Relaxed structures from a DFT study of Ga on Ge's site at the 90° Shockley partial in Ge (Fd-3m)

They can include metastable forms and reference structures, such as a clean host or a free molecule. Learned potentials proposed many of the starting structures, and made any amorphous part.

The defect in the dipole's cell (GaGe575), relaxed in r2SCAN:
576
Lattice="19.6782 -19.7375 0.0104 21.9969 19.7375 -0.0297 0 0 16.0607" pbc="T T T"
Ge 20.5 -16.853 0.015
Ge 22.784 -16.019 0.014
Ge 15.723 -13.574 0.02
Ge 22.69 -13.558 0.009
Ge 18.04 -12.742 0.014
Ge 24.971 -12.693 0.007
Ge 11.003 -10.295 0.01
Ge 18.016 -10.272 0.01
Ge 24.945 -10.249 0.003
Ge 20.337 -9.452 0.006
Ge 20.372 -6.987 0.008
Ge 27.268 -6.991 -0.006
Ge 15.729 -6.16 0.002
Ge 22.695 -6.164 0.003
Ge 29.576 -6.188 0.016
Ge 8.614 -6.144 0.009
Ge 8.529 -3.668 -0.002
Ge 15.833 -3.69 0.003
Ge 22.804 -3.7 0.004
Ge 29.613 -3.742 0.026
Ge 3.831 -2.877 0.021
Ge 18.205 -2.879 0.002
Ge 25.135 -2.876 -0.006
Ge 18.523 -0.426 0.009
Ge 1.127 0.415 0.031
Ge 20.856 0.417 -0.011
Ge 35.513 2.82 0.032
Ge 7.673 2.919 -0.004
Ge 21.155 2.871 0.001
Ge 14.359 3.019 0.017
Ge 23.501 3.7 -0.001
Ge 37.811 3.692 -0.018
Ge 16.662 3.764 0.003
Ge 30.66 6.08 0.016
Ge 16.724 6.202 0.006
Ge 23.614 6.164 -0.001
Ge 33.007 6.943 0.006
Ge 19.029 7.005 -0.001
Ge 25.957 6.972 0.001
Ge 25.987 9.442 -0.002
Ge 12.159 9.459 -0.014
Ge 19.05 9.455 0.002
Ge 14.46 10.256 0.023
Ge 21.355 10.28 -0.007
Ge 28.32 10.258 0.01
Ge 21.318 12.739 -0.009
Ge 28.292 12.737 -0.005
Ge 16.722 13.509 -0.015
Ge 23.623 13.563 -0.011
Ge 23.523 16.026 -0.013
Ge 18.897 16.832 -0.017
Ge 3.492 -0.412 0.082
Ge 7.95 0.45 0.072
Ge 30.618 3.572 0.063
Ge 14.433 12.689 0.056
Ge 31.922 -2.973 0.154
Ge 13.926 0.641 0.275
Ge 32.488 -0.631 0.694
Ge 11.605 0.649 1.305
Ge 34.809 -0.615 1.727
Ge 11.043 3.001 1.842
Ge 12.198 -6.085 1.943
Ge 12.234 -3.58 1.875
Ge 24.341 0.407 1.937
Ge 8.716 7.069 1.938
Ge 17.031 -16.85 2.019
Ge 19.33 -16.02 2.023
Ge 19.226 -13.559 2.017
Ge 26.122 -13.525 1.999
Ge 14.476 -12.794 2.017
Ge 21.53 -12.735 2.014
Ge 14.504 -10.301 2.01
Ge 21.498 -10.275 2.011
Ge 28.376 -10.246 1.982
Ge 16.836 -9.461 2.018
Ge 30.691 -9.492 2.002
Ge 9.842 -9.438 2.025
Ge 23.801 -9.441 2.011
Ge 30.683 -7.072 2.008
Ge 16.875 -6.982 2.021
Ge 23.831 -6.987 2.01
Ge 9.844 -6.929 2.012
Ge 19.218 -6.169 2.016
Ge 26.14 -6.17 2.002
Ge 5.035 -3.689 2.034
Ge 19.328 -3.7 2.021
Ge 26.233 -3.716 2.005
Ge 35.222 -3.008 2.008
Ge 21.676 -2.874 2.009
Ge 28.543 -2.913 2.041
Ge 7.357 -2.826 2.043
Ge 14.677 -2.817 1.988
Ge 28.804 -0.455 1.96
Ge 21.97 -0.418 1.99
Ge 17.492 0.423 2.039
Ge 39.363 0.421 1.985
Ge 4.263 2.888 2.014
Ge 17.72 2.881 2.016
Ge 24.662 2.862 1.994
Ga 34.164 3.517 1.996
Ge 27.056 3.642 1.989
Ge 20.042 3.704 2.01
Ge 6.509 3.769 1.98
Ge 13.273 3.898 1.997
Ge 34.151 6.019 1.991
Ge 27.135 6.126 1.997
Ge 20.15 6.163 2.007
Ge 13.3 6.304 2.011
Ge 29.498 6.916 2.037
Ge 15.611 7.034 2.014
Ge 22.47 6.992 2.005
Ge 29.511 9.422 2.014
Ge 15.613 9.463 2.026
Ge 22.504 9.456 2.005
Ge 17.907 10.28 2.008
Ge 24.826 10.278 2.002
Ge 17.866 12.726 2.007
Ge 24.798 12.746 2.001
Ge 20.156 13.554 2
Ge 27.119 13.579 2.003
Ge 20.051 16.006 1.991
Ge 22.332 16.848 1.992
Ge 22.011 19.312 2.001
Ge 32.972 -6.276 2.101
Ge 15.178 -0.385 2.086
Ge 4.669 0.435 2.087
Ge 31.744 2.753 2.115
Ge 32.957 -3.852 2.16
Ge 7.083 -0.355 2.197
Ge 31.081 0.369 2.409
Ge 11.741 -0.358 3.608
Ge 35.774 0.37 3.838
Ge 11.131 -2.766 3.91
Ge 38.174 -0.441 3.937
Ge 27.663 0.383 3.938
Ge 9.888 3.854 3.863
Ge 9.872 6.278 3.922
Ge 20.508 -16.849 4.029
Ge 22.789 -16.011 4.031
Ge 15.716 -13.591 4.011
Ge 22.686 -13.558 4.022
Ge 18.036 -12.755 4.021
Ge 24.975 -12.729 4.016
Ge 11.002 -10.304 4.033
Ge 18.017 -10.285 4.019
Ge 24.936 -10.283 4.014
Ge 20.337 -9.462 4.018
Ge 27.23 -9.465 3.998
Ge 13.332 -9.432 4.006
Ge 20.374 -6.998 4.018
Ge 27.233 -7.037 4.009
Ge 13.35 -6.927 3.986
Ge 29.543 -6.304 4.012
Ge 22.693 -6.167 4.016
Ge 8.684 -6.056 4.031
Ge 15.711 -6.132 4.026
Ge 29.571 -3.898 4.025
Ge 36.332 -3.769 4.041
Ge 22.801 -3.707 4.013
Ge 15.788 -3.649 4.035
Ge 8.67 -3.535 4.024
Ge 3.802 -2.887 4.031
Ge 18.182 -2.864 4.029
Ge 25.122 -2.883 4.008
Ge 3.474 -0.422 4.036
Ge 25.351 -0.425 3.985
Ge 1.147 0.424 4.01
Ge 20.874 0.415 4.033
Ge 28.163 2.817 4.042
Ge 35.478 2.835 3.956
Ge 14.295 2.908 3.982
Ge 21.167 2.872 4.014
Ge 7.622 3.017 4.014
Ge 16.607 3.711 4.018
Ge 23.516 3.697 4.002
Ge 37.797 3.672 3.999
Ge 16.701 6.165 4.021
Ge 23.627 6.166 4.007
Ge 33.007 6.93 3.992
Ge 19.011 6.982 4.013
Ge 25.972 6.977 4.001
Ge 12.161 7.072 4.015
Ge 19.04 9.436 4.011
Ge 12.153 9.492 4.021
Ge 26.006 9.458 4.004
Ge 14.467 10.246 4.041
Ge 21.344 10.269 4.012
Ge 28.345 10.292 4.012
Ge 21.308 12.728 4.009
Ge 28.34 12.79 4.005
Ge 16.72 13.525 4.024
Ge 23.612 13.553 4.006
Ge 23.503 16.012 3.999
Ge 18.903 16.846 3.998
Ge 18.502 -0.41 4.087
Ge 14.035 0.446 4.064
Ge 30.604 3.561 4.125
Ge 30.655 6.072 4.077
Ge 14.449 12.668 4.074
Ge 31.8 -2.999 4.181
Ge 8.049 0.629 4.3
Ge 31.237 -0.645 4.709
Ge 10.36 0.639 5.341
Ge 28.919 -0.643 5.747
Ge 34.894 -0.453 5.947
Ge 39.352 0.411 5.941
Ge 10.923 2.981 5.871
Ge 17.022 -16.86 6.031
Ge 19.323 -16.03 6.039
Ge 19.217 -13.567 6.031
Ge 26.121 -13.509 6.038
Ge 14.546 -12.749 6.021
Ge 21.523 -12.744 6.031
Ge 14.522 -10.269 6.011
Ge 21.488 -10.284 6.029
Ge 28.383 -10.257 6.001
Ge 16.854 -9.451 6.024
Ge 23.792 -9.458 6.022
Ge 30.684 -9.46 6.037
Ge 9.838 -9.44 6.037
Ge 16.888 -6.98 6.022
Ge 23.814 -7.009 6.024
Ge 30.678 -7.039 6.044
Ge 9.842 -6.937 6.037
Ge 19.229 -6.169 6.024
Ge 26.119 -6.204 6.017
Ge 12.191 -6.092 6.009
Ge 26.182 -3.767 6.02
Ge 5.017 -3.71 6.028
Ge 19.341 -3.706 6.024
Ge 12.221 -3.589 5.985
Ge 28.484 -3.021 6.006
Ge 21.687 -2.875 6.022
Ge 35.169 -2.921 6.028
Ge 7.319 -2.822 6.02
Ge 21.986 -0.421 6.035
Ge 24.319 0.422 6.014
Ge 4.269 2.901 6.028
Ge 17.707 2.874 6.029
Ge 24.633 2.876 6.024
Ge 13.233 3.743 5.998
Ge 20.038 3.696 6.019
Ge 27.003 3.684 6.021
Ge 34.332 3.653 6.016
Ge 6.521 3.792 6.043
Ge 34.223 6.133 6.004
Ge 13.268 6.189 6.007
Ge 20.147 6.16 6.02
Ge 27.115 6.155 6.022
Ge 8.731 7.047 5.957
Ge 15.576 6.989 6.029
Ge 22.471 6.982 6.015
Ge 29.471 6.957 6.046
Ge 15.595 9.431 6.045
Ge 22.503 9.446 6.017
Ge 29.501 9.447 6.029
Ge 17.898 10.247 6.02
Ge 24.826 10.264 6.014
Ge 17.87 12.691 6.016
Ge 24.792 12.733 6.01
Ge 20.151 13.555 6.014
Ge 27.111 13.56 6.011
Ge 20.057 16.014 6.01
Ge 22.341 16.851 6.009
Ge 22.037 19.32 5.983
Ge 32.978 -6.265 6.087
Ge 32.952 -3.843 6.14
Ge 14.632 -2.816 6.068
Ge 6.803 -0.383 6.129
Ge 4.5 0.432 6.068
Ge 17.32 0.428 6.096
Ge 31.995 2.808 6.124
Ge 14.895 -0.347 6.204
Ge 32.615 0.392 6.426
Ge 10.229 -0.39 7.62
Ge 27.95 0.345 7.85
Ge 10.852 -2.803 7.916
Ge 36.036 0.383 7.923
Ge 9.891 3.842 7.912
Ge 20.506 -16.853 8.046
Ge 22.788 -16.018 8.045
Ge 15.728 -13.567 8.038
Ge 22.691 -13.558 8.039
Ge 18.047 -12.74 8.042
Ge 24.972 -12.693 8.037
Ge 11.006 -10.3 8.045
Ge 18.016 -10.271 8.038
Ge 24.945 -10.249 8.033
Ge 13.343 -9.459 8.022
Ge 20.338 -9.452 8.037
Ge 27.248 -9.432 8.008
Ge 13.375 -6.969 8
Ge 20.372 -6.987 8.038
Ge 27.268 -6.991 8.024
Ge 15.729 -6.162 8.032
Ge 22.696 -6.163 8.033
Ge 29.576 -6.19 8.046
Ge 8.614 -6.142 8.041
Ge 36.321 -3.795 8.01
Ge 8.528 -3.666 8.03
Ge 15.833 -3.691 8.034
Ge 22.805 -3.7 8.035
Ge 18.205 -2.88 8.032
Ge 25.137 -2.876 8.025
Ge 18.522 -0.426 8.04
Ge 25.524 -0.43 7.958
Ge 38.34 -0.432 7.984
Ge 20.855 0.417 8.02
Ge 28.212 2.814 7.984
Ge 35.516 2.822 8.035
Ge 7.674 2.919 8.025
Ge 21.153 2.871 8.033
Ge 14.359 3.019 8.047
Ge 23.498 3.7 8.031
Ge 37.824 3.702 8.023
Ge 16.661 3.764 8.033
Ge 30.652 6.086 8.042
Ge 16.723 6.202 8.037
Ge 23.614 6.164 8.03
Ge 9.865 6.264 7.966
Ge 33.002 6.931 8.013
Ge 12.165 7.038 8.009
Ge 19.029 7.005 8.029
Ge 25.956 6.973 8.031
Ge 25.986 9.443 8.029
Ge 12.159 9.459 8.016
Ge 19.05 9.455 8.031
Ge 21.355 10.28 8.024
Ge 28.32 10.258 8.039
Ge 21.318 12.74 8.022
Ge 28.292 12.737 8.026
Ge 16.722 13.507 8.015
Ge 23.623 13.563 8.019
Ge 23.524 16.026 8.017
Ge 18.895 16.836 8.014
Ge 29.611 -3.743 8.055
Ge 3.831 -2.877 8.051
Ge 3.494 -0.413 8.113
Ge 1.129 0.415 8.062
Ge 7.951 0.45 8.102
Ge 30.628 3.582 8.062
Ge 14.46 10.256 8.053
Ge 14.433 12.689 8.086
Ge 31.921 -2.981 8.182
Ge 13.925 0.642 8.305
Ge 32.485 -0.637 8.708
Ge 11.604 0.649 9.335
Ge 34.795 -0.63 9.755
Ge 12.233 -3.58 9.906
Ge 11.043 3.002 9.872
Ge 19.229 -13.557 10.048
Ge 26.123 -13.525 10.029
Ge 14.502 -12.8 10.048
Ge 21.533 -12.733 10.044
Ge 14.498 -10.302 10.04
Ge 21.499 -10.273 10.041
Ge 28.376 -10.246 10.012
Ge 16.836 -9.467 10.049
Ge 30.691 -9.492 10.032
Ge 23.803 -9.439 10.042
Ge 30.683 -7.073 10.039
Ge 23.832 -6.985 10.041
Ge 9.844 -6.929 10.043
Ge 19.217 -6.171 10.047
Ge 26.143 -6.167 10.033
Ge 12.197 -6.085 9.973
Ge 26.237 -3.713 10.035
Ge 35.221 -3.019 10.039
Ge 21.675 -2.875 10.039
Ge 14.677 -2.818 10.018
Ge 21.969 -0.419 10.02
Ge 28.81 -0.447 9.99
Ge 24.342 0.406 9.967
Ge 39.366 0.42 10.017
Ge 4.268 2.888 10.044
Ge 17.718 2.881 10.046
Ge 24.661 2.861 10.024
Ge 34.175 3.529 10.03
Ge 27.057 3.644 10.019
Ge 20.039 3.704 10.041
Ge 6.513 3.769 10.01
Ge 13.273 3.898 10.028
Ge 27.133 6.127 10.027
Ge 34.155 6.051 10.023
Ge 20.149 6.163 10.038
Ge 13.3 6.304 10.041
Ge 15.61 7.035 10.045
Ge 22.469 6.993 10.035
Ge 8.716 7.069 9.968
Ge 29.51 9.423 10.045
Ge 22.503 9.456 10.035
Ge 17.907 10.279 10.039
Ge 24.825 10.278 10.033
Ge 17.867 12.724 10.037
Ge 24.798 12.747 10.031
Ge 20.155 13.555 10.031
Ge 27.119 13.579 10.033
Ge 20.05 16.009 10.022
Ge 22.332 16.847 10.022
Ge 22.015 19.311 10.031
Ge 17.042 -16.851 10.052
Ge 19.339 -16.017 10.053
Ge 9.841 -9.44 10.056
Ge 16.872 -6.985 10.052
Ge 32.971 -6.278 10.131
Ge 5.035 -3.689 10.065
Ge 19.327 -3.702 10.051
Ge 28.549 -2.909 10.072
Ge 7.357 -2.825 10.074
Ge 15.177 -0.386 10.116
Ge 4.671 0.435 10.118
Ge 17.491 0.422 10.069
Ge 31.712 2.766 10.144
Ge 29.496 6.918 10.068
Ge 15.613 9.463 10.056
Ge 32.953 -3.854 10.192
Ge 7.084 -0.354 10.227
Ge 31.105 0.355 10.447
Ge 11.741 -0.357 11.638
Ge 11.13 -2.766 11.94
Ge 35.756 0.355 11.86
Ge 9.889 3.854 11.894
Ge 24.976 -12.728 12.047
Ge 24.937 -10.282 12.045
Ge 20.338 -9.462 12.049
Ge 27.231 -9.464 12.028
Ge 13.333 -9.433 12.04
Ge 20.374 -6.998 12.049
Ge 27.233 -7.036 12.039
Ge 13.349 -6.928 12.016
Ge 29.544 -6.304 12.043
Ge 22.694 -6.167 12.046
Ge 22.802 -3.707 12.043
Ge 25.123 -2.883 12.038
Ge 25.352 -0.425 12.014
Ge 38.171 -0.435 11.967
Ge 1.15 0.424 12.041
Ge 27.666 0.383 11.969
Ge 35.478 2.828 12.011
Ge 14.294 2.908 12.012
Ge 21.165 2.871 12.043
Ge 7.623 3.018 12.045
Ge 16.606 3.711 12.049
Ge 23.513 3.697 12.031
Ge 37.806 3.68 12.021
Ge 23.626 6.166 12.037
Ge 9.872 6.278 11.953
Ge 33.001 6.919 12.047
Ge 19.011 6.982 12.043
Ge 25.971 6.978 12.032
Ge 12.161 7.072 12.046
Ge 19.04 9.436 12.042
Ge 26.005 9.459 12.034
Ge 21.344 10.269 12.042
Ge 28.344 10.292 12.044
Ge 21.308 12.728 12.038
Ge 28.34 12.79 12.035
Ge 23.612 13.553 12.036
Ge 23.504 16.012 12.029
Ge 18.9 16.849 12.028
Ge 20.515 -16.849 12.059
Ge 22.794 -16.01 12.06
Ge 15.72 -13.586 12.054
Ge 22.687 -13.557 12.053
Ge 18.041 -12.754 12.053
Ge 11.005 -10.307 12.059
Ge 18.016 -10.285 12.052
Ge 8.683 -6.054 12.06
Ge 15.711 -6.133 12.057
Ge 29.571 -3.898 12.057
Ge 36.333 -3.772 12.073
Ge 15.788 -3.65 12.065
Ge 8.67 -3.533 12.053
Ge 3.802 -2.888 12.061
Ge 18.181 -2.865 12.06
Ge 3.476 -0.423 12.066
Ge 18.501 -0.41 12.117
Ge 14.035 0.446 12.095
Ge 20.873 0.415 12.063
Ge 28.169 2.815 12.067
Ge 30.646 6.078 12.112
Ge 16.7 6.166 12.051
Ge 12.153 9.492 12.052
Ge 14.467 10.246 12.071
Ge 14.448 12.669 12.105
Ge 16.721 13.522 12.054
Ge 31.801 -3 12.214
Ge 30.616 3.572 12.187
Ge 8.05 0.629 12.33
Ge 31.242 -0.645 12.754
Ge 10.36 0.639 13.372
Ge 28.918 -0.642 13.782
Ge 10.923 2.981 13.902
Ge 14.522 -10.269 14.046
Ge 28.383 -10.257 14.031
Ge 26.12 -6.203 14.047
Ge 12.191 -6.092 14.04
Ge 12.221 -3.589 14.015
Ge 28.485 -3.02 14.038
Ge 34.894 -0.456 13.984
Ge 24.319 0.422 14.043
Ge 39.35 0.41 13.974
Ge 24.634 2.876 14.05
Ge 13.233 3.743 14.029
Ge 20.038 3.696 14.049
Ge 27.004 3.684 14.049
Ge 13.268 6.189 14.038
Ge 8.731 7.047 13.987
Ge 22.471 6.982 14.046
Ge 22.503 9.446 14.047
Ge 24.826 10.264 14.045
Ge 17.87 12.691 14.047
Ge 24.792 12.733 14.04
Ge 20.151 13.554 14.043
Ge 27.111 13.56 14.042
Ge 20.057 16.014 14.039
Ge 22.341 16.851 14.038
Ge 22.036 19.32 14.011
Ge 17.022 -16.86 14.064
Ge 19.323 -16.03 14.061
Ge 19.217 -13.568 14.066
Ge 26.121 -13.509 14.069
Ge 14.546 -12.749 14.063
Ge 21.523 -12.744 14.062
Ge 21.488 -10.284 14.06
Ge 16.854 -9.451 14.057
Ge 23.792 -9.458 14.052
Ge 30.684 -9.46 14.067
Ge 9.837 -9.44 14.066
Ge 16.888 -6.98 14.053
Ge 23.814 -7.008 14.055
Ge 30.678 -7.039 14.075
Ge 9.842 -6.936 14.062
Ge 32.978 -6.265 14.119
Ge 19.229 -6.169 14.054
Ge 26.182 -3.766 14.051
Ge 5.017 -3.71 14.058
Ge 19.341 -3.706 14.054
Ge 21.687 -2.875 14.052
Ge 35.169 -2.922 14.057
Ge 7.319 -2.822 14.05
Ge 14.632 -2.816 14.098
Ge 21.986 -0.421 14.064
Ge 4.5 0.432 14.098
Ge 17.32 0.428 14.126
Ge 4.269 2.901 14.059
Ge 17.706 2.873 14.059
Ge 34.335 3.654 14.067
Ge 6.521 3.792 14.073
Ge 34.224 6.133 14.054
Ge 20.147 6.16 14.051
Ge 27.115 6.155 14.052
Ge 15.575 6.989 14.059
Ge 29.471 6.957 14.089
Ge 15.595 9.431 14.076
Ge 29.5 9.448 14.06
Ge 17.898 10.247 14.051
Ge 32.951 -3.843 14.175
Ge 6.803 -0.384 14.159
Ge 14.895 -0.347 14.234
Ge 31.997 2.81 14.183
Ge 32.618 0.393 14.471
Ge 10.228 -0.39 15.651
Ge 10.853 -2.803 15.947
Ge 27.945 0.347 15.884
Ge 36.047 0.393 15.944
Ge 9.89 3.842 15.943
Ge 27.247 -9.432 16.039
Ge 13.376 -6.969 16.031
Ge 36.321 -3.793 16.042
Ge 25.522 -0.431 15.987
Ge 38.339 -0.44 16.014
Ge 28.209 2.816 16.011
Ge 9.865 6.264 15.997
Ge 12.165 7.038 16.04
Ge 13.342 -9.457 16.056
